Relaxed crystal structures

Cu2ZnSiSe4 (I-42m), relaxed in HSE06+D3:
{"group": "I-42m", "cell": {"a": 5.461, "c": 11.005}, "sites": [["Cu", "4d", 0, 0.5, 0.25], ["Zn", "2a", 0, 0, 0], ["Si", "2b", 0, 0, 0.5], ["Se", "8i", 0.2359, 0.2359, 0.376]]}

ZnGa2SiAs4 (I-42m), relaxed in HSE06+D3:
{"group": "I-42m", "cell": {"a": 5.582, "c": 10.997}, "sites": [["Ga", "4d", 0, 0.5, 0.25], ["Zn", "2a", 0, 0, 0], ["Si", "2b", 0, 0, 0.5], ["As", "8i", 0.2428, 0.2428, 0.3781]]}

Ga4SiAs2S (I-42m), relaxed in HSE06+D3:
{"group": "I-42m", "cell": {"a": 5.551, "c": 11.165}, "sites": [["As", "4d", 0, 0.5, 0.25], ["S", "2a", 0, 0, 0], ["Si", "2b", 0, 0, 0.5], ["Ga", "8i", 0.2452, 0.2452, 0.3771]]}

Al4SiAs2S (I-42m), relaxed in HSE06+D3:
{"group": "I-42m", "cell": {"a": 5.553, "c": 11.172}, "sites": [["As", "4d", 0, 0.5, 0.25], ["S", "2a", 0, 0, 0], ["Si", "2b", 0, 0, 0.5], ["Al", "8i", 0.2486, 0.2486, 0.3772]]}

ZnAl2SiSb4 (I-42m), relaxed in HSE06+D3:
{"group": "I-42m", "cell": {"a": 6.039, "c": 11.958}, "sites": [["Al", "4d", 0, 0.5, 0.25], ["Zn", "2a", 0, 0, 0], ["Si", "2b", 0, 0, 0.5], ["Sb", "8i", 0.2455, 0.2455, 0.3776]]}

Al4SiP2S (I-42m), relaxed in HSE06+D3:
{"group": "I-42m", "cell": {"a": 5.449, "c": 10.981}, "sites": [["P", "4d", 0, 0.5, 0.25], ["S", "2a", 0, 0, 0], ["Si", "2b", 0, 0, 0.5], ["Al", "8i", 0.2487, 0.2487, 0.3729]]}

ZnGa2SiSb4 (I-4), relaxed in HSE06+D3:
{"group": "I-4", "cell": {"a": 6.001, "c": 11.982}, "sites": [["Ga", "2a", 0, 0, 0], ["Si", "2b", 0, 0, 0.5], ["Ga", "2c", 0, 0.5, 0.25], ["Zn", "2d", 0, 0.5, 0.75], ["Sb", "8g", 0.2464, 0.2432, 0.3745]]}

ZnGa2SiSb4 (P-42m), relaxed in HSE06+D3:
{"group": "P-42m", "cell": {"a": 6.018, "c": 5.954}, "sites": [["Si", "1a", 0, 0, 0], ["Zn", "1d", 0.5, 0.5, 0], ["Ga", "2f", 0.5, 0, 0.5], ["Sb", "4n", 0.2506, 0.2506, 0.2443]]}
